Relaxed structures from a DFT study of interstitial Cu at the extrinsic stacking fault on (111) in Si (Fd-3m)

They can include metastable forms, forms that only their symmetry keeps from distorting, and reference structures, such as a clean host or a free molecule. Many lattices were held, and may come from another functional. Learned potentials proposed many of the starting structures, and made any amorphous part.

A periodic cell with the fault and a point defect at one site (1 Cu and 240 Si atoms, charge +1), relaxed in r2SCAN:
241
Lattice="11.54 -6.6626 0 0 13.3252 0 0 0 31.4439" pbc="T T T"
Si 5.771 -3.332 2.331
Si 9.619 -3.331 2.335
Si 0.002 0.001 2.332
Si 3.848 0.001 2.332
Si 7.695 0.001 2.331
Si 1.925 3.331 2.332
Si 5.771 3.331 2.334
Si 9.618 3.331 2.331
Si 0.001 6.663 2.331
Si 3.849 6.663 2.331
Si 7.695 6.663 2.331
Si 1.925 9.995 2.335
Si 7.694 -4.442 3.114
Si 1.925 -1.109 3.117
Si 5.772 -1.11 3.111
Si 9.618 -1.109 3.114
Si 0.003 2.221 3.117
Si 3.847 2.221 3.117
Si 7.696 2.221 3.114
Si 1.925 5.552 3.111
Si 5.772 5.553 3.114
Si 9.619 5.553 3.111
Si 0.001 8.883 3.114
Si 3.849 8.883 3.114
Si 7.692 -4.441 5.468
Si 1.925 -1.11 5.472
Si 5.771 -1.11 5.464
Si 9.616 -1.109 5.468
Si 0.002 2.221 5.472
Si 3.848 2.221 5.472
Si 7.697 2.221 5.468
Si 1.925 5.552 5.464
Si 5.773 5.554 5.468
Si 9.618 5.552 5.464
Si 0 8.881 5.468
Si 3.849 8.881 5.468
Si 9.616 -5.553 6.247
Si 3.85 -2.222 6.247
Si 7.693 -2.22 6.248
Si 5.774 1.11 6.247
Si 0.001 4.444 6.247
Si 3.849 4.444 6.247
Si 7.697 4.443 6.248
Si 1.925 7.771 6.248
Si 0 11.103 6.247
Si 1.925 1.111 6.261
Si 9.618 1.111 6.256
Si 5.771 7.773 6.256
Si 7.688 -2.218 8.602
Si 11.538 -2.213 8.6
Si 1.924 1.111 8.623
Si 5.78 1.109 8.6
Si 9.617 1.11 8.612
Si 7.7 4.445 8.602
Si 11.535 4.435 8.6
Si 3.85 4.45 8.6
Si 1.924 7.767 8.602
Si 5.771 7.773 8.612
Si 9.609 7.771 8.6
Si 3.853 11.098 8.6
Si 5.773 -3.332 9.397
Si 9.615 -3.33 9.37
Si 3.859 -0.006 9.38
Si 7.696 -0.002 9.397
Si 1.924 3.344 9.38
Si 5.774 3.333 9.37
Si 9.615 3.33 9.397
Si 0.001 6.665 9.397
Si 3.847 6.666 9.397
Si 7.692 6.661 9.397
Si 11.53 6.656 9.379
Si 1.924 9.991 9.37
Si 9.567 -3.304 11.715
Si 3.922 -0.046 11.733
Si 1.922 3.418 11.734
Si 5.817 3.358 11.716
Si 11.463 6.617 11.732
Si 1.922 9.936 11.715
Si 7.697 0.003 11.751
Si 11.535 0 11.751
Si 9.617 3.325 11.751
Si 3.851 6.664 11.751
Si 7.689 6.665 11.751
Si 5.768 9.989 11.751
Cu 1.92 1.106 12.244
Si 11.455 -4.393 12.569
Si 5.81 -1.134 12.586
Si 9.616 -1.104 12.553
Si 7.7 2.217 12.552
Si 11.533 2.215 12.553
Si 3.929 2.268 12.57
Si 9.576 5.528 12.586
Si 1.923 5.598 12.586
Si 5.77 5.56 12.552
Si 3.852 8.879 12.553
Si 7.685 8.879 12.552
Si 1.923 12.115 12.569
Si 7.691 -4.442 14.927
Si 11.526 -4.435 14.943
Si 9.615 -1.11 14.927
Si 3.859 2.228 14.943
Si 7.693 2.221 14.927
Si 5.77 5.553 14.927
Si -0.001 8.882 14.927
Si 3.846 8.883 14.927
Si 1.922 12.199 14.943
Si 5.775 -1.114 14.951
Si 9.61 5.548 14.951
Si 1.922 5.559 14.951
Si 9.603 -3.325 15.727
Si 3.846 -0.001 15.714
Si 7.697 0.003 15.722
Si 11.533 0.002 15.722
Si 1.922 3.332 15.714
Si 5.781 3.338 15.727
Si 9.616 3.325 15.722
Si 3.851 6.665 15.722
Si 7.687 6.666 15.722
Si 11.538 6.662 15.714
Si 1.922 9.979 15.727
Si 5.768 9.987 15.722
Si 9.613 -3.33 18.076
Si 0 0 18.068
Si 3.845 0 18.067
Si 7.695 0.001 18.072
Si 11.537 0.001 18.073
Si 1.922 3.33 18.067
Si 5.772 3.333 18.076
Si 9.616 3.329 18.072
Si 3.848 6.664 18.072
Si 7.69 6.664 18.072
Si 1.922 9.991 18.076
Si 5.769 9.991 18.073
Si 3.846 -2.221 18.855
Si 7.69 -2.22 18.858
Si 1.922 1.11 18.854
Si 5.769 1.11 18.854
Si 9.616 1.11 18.862
Si -0.001 4.442 18.855
Si 3.845 4.442 18.854
Si 7.695 4.443 18.858
Si 11.538 4.441 18.855
Si 1.922 7.77 18.858
Si 5.769 7.773 18.862
Si 9.615 7.772 18.854
Si 9.616 -5.553 21.228
Si 3.846 -2.22 21.228
Si 7.692 -2.221 21.231
Si 1.922 1.11 21.228
Si 5.769 1.11 21.228
Si 9.616 1.11 21.233
Si -0.001 4.441 21.228
Si 3.845 4.441 21.228
Si 7.693 4.442 21.231
Si 1.922 7.772 21.231
Si 5.769 7.773 21.233
Si -0.001 11.105 21.228
Si 5.769 -3.331 22.016
Si 9.616 -3.331 22.014
Si 0 0 22.014
Si 3.846 0 22.014
Si 7.692 0 22.016
Si 1.923 3.331 22.014
Si 5.769 3.331 22.014
Si 9.617 3.332 22.016
Si 0 6.662 22.016
Si 3.846 6.662 22.016
Si 7.694 6.663 22.016
Si 1.923 9.994 22.014
Si 5.769 -3.331 24.369
Si 9.616 -3.331 24.367
Si 0 0 24.367
Si 3.846 0 24.367
Si 7.692 0 24.369
Si 1.923 3.331 24.367
Si 5.77 3.331 24.367
Si 9.617 3.332 24.369
Si 0 6.662 24.369
Si 3.846 6.662 24.369
Si 7.694 6.663 24.369
Si 1.923 9.994 24.367
Si 7.693 -4.441 25.149
Si 1.923 -1.11 25.149
Si 9.616 -1.111 25.149
Si 0 2.221 25.149
Si 3.847 2.221 25.149
Si 7.693 2.221 25.149
Si 5.77 5.552 25.149
Si 0 8.884 25.149
Si 3.846 8.884 25.149
Si 5.77 -1.11 25.15
Si 1.923 5.552 25.15
Si 9.617 5.553 25.15
Si 7.694 -4.442 27.503
Si 1.924 -1.11 27.503
Si 5.77 -1.11 27.505
Si 9.617 -1.111 27.503
Si 0 2.221 27.503
Si 3.847 2.221 27.503
Si 7.694 2.221 27.503
Si 1.924 5.552 27.504
Si 5.771 5.552 27.503
Si 9.617 5.552 27.504
Si 0.001 8.884 27.503
Si 3.847 8.884 27.503
Si 9.618 -5.552 28.286
Si 3.847 -2.221 28.286
Si 7.694 -2.221 28.286
Si 1.924 1.111 28.285
Si 5.771 1.111 28.286
Si 9.617 1.111 28.284
Si 0 4.442 28.286
Si 3.848 4.442 28.286
Si 7.694 4.442 28.286
Si 1.924 7.774 28.286
Si 5.771 7.773 28.285
Si 0.001 11.105 28.286
Si 9.618 -5.552 30.64
Si 3.848 -2.221 30.64
Si 7.695 -2.221 30.64
Si 1.925 1.111 30.639
Si 5.771 1.111 30.64
Si 9.618 1.111 30.638
Si 0.001 4.442 30.64
Si 3.848 4.442 30.64
Si 7.694 4.442 30.64
Si 1.925 7.774 30.64
Si 5.771 7.773 30.639
Si 0.002 11.105 30.64
Si 5.772 -3.331 31.421
Si 9.619 -3.331 31.424
Si 0.002 0.001 31.422
Si 3.848 0.001 31.422
Si 7.695 0.001 31.421
Si 1.925 3.331 31.421
Si 5.771 3.331 31.423
Si 9.618 3.331 31.421
Si 0.001 6.663 31.421
Si 3.849 6.663 31.421
Si 7.695 6.663 31.421
Si 1.925 9.995 31.424

A periodic cell with the fault and a point defect at one site (1 Cu and 240 Si atoms, charge +1), relaxed in r2SCAN:
241
Lattice="11.54 -6.6626 0 0 13.3252 0 0 0 31.4439" pbc="T T T"
Si 5.771 -3.331 2.338
Si 9.617 -3.331 2.339
Si 0 0 2.338
Si 3.847 0.001 2.338
Si 7.693 0.001 2.338
Si 1.924 3.332 2.338
Si 5.771 3.332 2.339
Si 9.617 3.332 2.338
Si 0.001 6.663 2.338
Si 3.847 6.663 2.338
Si 7.694 6.663 2.338
Si 1.924 9.995 2.339
Si 7.694 -4.441 3.12
Si 1.924 -1.11 3.121
Si 5.77 -1.11 3.12
Si 9.617 -1.109 3.119
Si 0.001 2.221 3.121
Si 3.848 2.222 3.121
Si 7.694 2.221 3.121
Si 1.924 5.553 3.12
Si 5.771 5.553 3.121
Si 9.617 5.553 3.121
Si 0.001 8.884 3.12
Si 3.847 8.883 3.12
Si 7.693 -4.441 5.474
Si 1.923 -1.11 5.475
Si 5.769 -1.11 5.474
Si 9.615 -1.109 5.473
Si 0 2.221 5.475
Si 3.847 2.221 5.475
Si 7.693 2.221 5.475
Si 1.923 5.552 5.474
Si 5.77 5.553 5.475
Si 9.616 5.552 5.475
Si 0 8.884 5.474
Si 3.847 8.882 5.473
Si 9.616 -5.552 6.257
Si 7.693 -2.22 6.256
Si 11.538 -2.22 6.254
Si 1.924 1.111 6.257
Si 5.77 1.111 6.257
Si 9.617 1.111 6.257
Si 3.847 4.442 6.257
Si 7.693 4.442 6.257
Si 1.923 7.773 6.256
Si 5.771 7.773 6.257
Si 0 11.104 6.257
Si 3.846 11.103 6.254
Si 9.615 -5.553 8.611
Si 7.692 -2.221 8.61
Si 11.534 -2.219 8.607
Si 1.922 1.11 8.612
Si 5.77 1.109 8.611
Si 9.617 1.112 8.611
Si 3.845 4.443 8.611
Si 7.693 4.442 8.612
Si 11.539 4.441 8.611
Si 1.923 7.772 8.61
Si 5.771 7.773 8.611
Si 3.845 11.099 8.607
Si 5.769 -3.331 9.393
Si 9.614 -3.332 9.392
Si 3.846 -0.006 9.385
Si 7.695 0 9.392
Si 1.918 3.334 9.385
Si 5.769 3.331 9.392
Si 9.616 3.332 9.395
Si -0.001 6.662 9.393
Si 3.848 6.664 9.392
Si 7.693 6.662 9.395
Si 11.538 6.662 9.391
Si 1.921 9.992 9.392
Si 9.607 -3.332 11.745
Si 3.843 -0.023 11.737
Si 7.697 0.001 11.744
Si 11.536 0 11.746
Si 1.902 3.339 11.737
Si 5.772 3.333 11.746
Si 9.614 3.333 11.748
Si 3.85 6.665 11.744
Si 7.693 6.66 11.748
Si 11.535 6.66 11.744
Si 1.918 9.986 11.745
Si 5.768 9.991 11.746
Si 11.529 -4.445 12.528
Si 5.778 -1.112 12.53
Si 9.617 -1.113 12.536
Si 3.827 2.209 12.468
Si 7.693 2.219 12.537
Si 11.534 2.219 12.536
Si 1.926 5.56 12.53
Si 5.769 5.553 12.537
Si 9.616 5.552 12.54
Si 3.845 8.885 12.536
Si 7.689 8.88 12.536
Si 1.915 12.206 12.528
Si 3.893 2.246 14.825
Si 11.524 -4.437 14.901
Si 5.833 -1.121 14.902
Si 9.628 -1.111 14.909
Si 7.71 2.228 14.909
Si 11.537 2.221 14.909
Si 1.946 5.611 14.903
Si 5.785 5.563 14.909
Si 9.629 5.559 14.915
Si 3.852 8.893 14.909
Si 7.693 8.881 14.909
Si 1.919 12.198 14.901
Si 5.776 -3.334 15.707
Si 9.606 -3.328 15.701
Si 3.884 -0.07 15.659
Si 0.015 0.008 15.709
Si 7.722 0.015 15.713
Si 5.791 3.343 15.696
Si 9.625 3.34 15.707
Si 1.882 3.397 15.66
Si 0.001 6.668 15.707
Si 3.874 6.68 15.713
Si 7.705 6.666 15.707
Si 1.921 9.983 15.702
Cu 2.974 1.717 16.916
Si 9.583 -3.349 18.051
Si 3.888 -0.081 18.11
Si 7.704 -0.005 18.063
Si 11.532 0.003 18.057
Si 5.751 3.32 18.054
Si 9.603 3.328 18.057
Si 1.874 3.406 18.11
Si 3.848 6.674 18.063
Si 7.684 6.652 18.058
Si 11.519 6.65 18.064
Si 1.891 9.973 18.051
Si 5.769 9.985 18.057
Si 7.678 4.433 18.85
Si 7.68 -2.222 18.856
Si 11.466 -2.207 18.867
Si 1.879 1.084 18.923
Si 5.786 1.1 18.866
Si 9.616 1.114 18.857
Si 11.523 4.432 18.856
Si 3.846 4.46 18.866
Si 1.916 7.761 18.857
Si 5.772 7.77 18.857
Si 9.6 7.763 18.856
Si 3.822 11.033 18.867
Si 9.617 -5.552 21.228
Si 7.693 -2.219 21.23
Si 11.532 -2.219 21.239
Si 5.781 1.113 21.239
Si 9.621 1.114 21.23
Si 3.854 4.45 21.239
Si 7.693 4.442 21.225
Si 1.924 7.771 21.23
Si 5.775 7.775 21.23
Si 0.001 11.104 21.228
Si 3.844 11.096 21.239
Si 1.943 1.122 21.282
Si 5.774 -3.332 22.02
Si 9.612 -3.334 22.022
Si 0 0 22.016
Si 3.865 -0.007 22.027
Si 7.702 0 22.021
Si 5.775 3.334 22.022
Si 9.616 3.334 22.017
Si 1.927 3.35 22.027
Si 0.001 6.666 22.02
Si 3.851 6.67 22.021
Si 7.696 6.661 22.017
Si 1.919 9.99 22.022
Si 5.771 -3.331 24.374
Si 9.615 -3.332 24.374
Si 0.003 0.002 24.372
Si 3.852 -0.003 24.379
Si 7.697 0.001 24.374
Si 1.924 3.337 24.379
Si 5.771 3.332 24.375
Si 9.617 3.333 24.37
Si 0.001 6.663 24.373
Si 3.849 6.665 24.374
Si 7.695 6.662 24.371
Si 1.922 9.993 24.374
Si 1.925 -1.111 25.154
Si 5.776 -1.111 25.158
Si 9.619 -1.111 25.156
Si 0 2.222 25.154
Si 3.848 2.222 25.154
Si 7.695 2.222 25.155
Si 11.539 2.221 25.155
Si 1.925 5.558 25.158
Si 5.772 5.553 25.155
Si 9.618 5.553 25.153
Si 3.848 8.885 25.156
Si 7.693 8.882 25.155
Si 7.694 -4.442 27.51
Si 1.925 -1.11 27.509
Si 5.773 -1.11 27.512
Si 9.618 -1.11 27.51
Si 0.001 2.222 27.509
Si 3.847 2.221 27.509
Si 7.695 2.222 27.509
Si 1.925 5.554 27.512
Si 5.771 5.553 27.509
Si 9.619 5.553 27.508
Si 0 8.884 27.509
Si 3.848 8.885 27.51
Si 9.618 -5.551 28.291
Si 3.848 -2.22 28.292
Si 7.696 -2.221 28.292
Si 1.924 1.111 28.291
Si 5.771 1.112 28.291
Si 9.618 1.111 28.292
Si 0.002 4.443 28.292
Si 3.848 4.443 28.291
Si 7.695 4.443 28.291
Si 1.924 7.775 28.292
Si 5.771 7.774 28.292
Si 0.001 11.105 28.291
Si 9.618 -5.551 30.646
Si 3.848 -2.22 30.646
Si 7.695 -2.221 30.647
Si 1.924 1.111 30.646
Si 5.771 1.112 30.646
Si 9.618 1.111 30.646
Si 0.001 4.442 30.646
Si 3.848 4.442 30.646
Si 7.695 4.443 30.645
Si 1.924 7.774 30.647
Si 5.771 7.774 30.646
Si 0.001 11.105 30.646
Si 5.771 -3.33 31.428
Si 9.618 -3.331 31.428
Si 0.001 0.001 31.428
Si 3.848 0.001 31.428
Si 7.694 0.001 31.428
Si 1.925 3.332 31.428
Si 5.772 3.332 31.428
Si 9.618 3.332 31.428
Si 0.001 6.663 31.428
Si 3.848 6.663 31.428
Si 7.695 6.663 31.428
Si 1.925 9.995 31.428
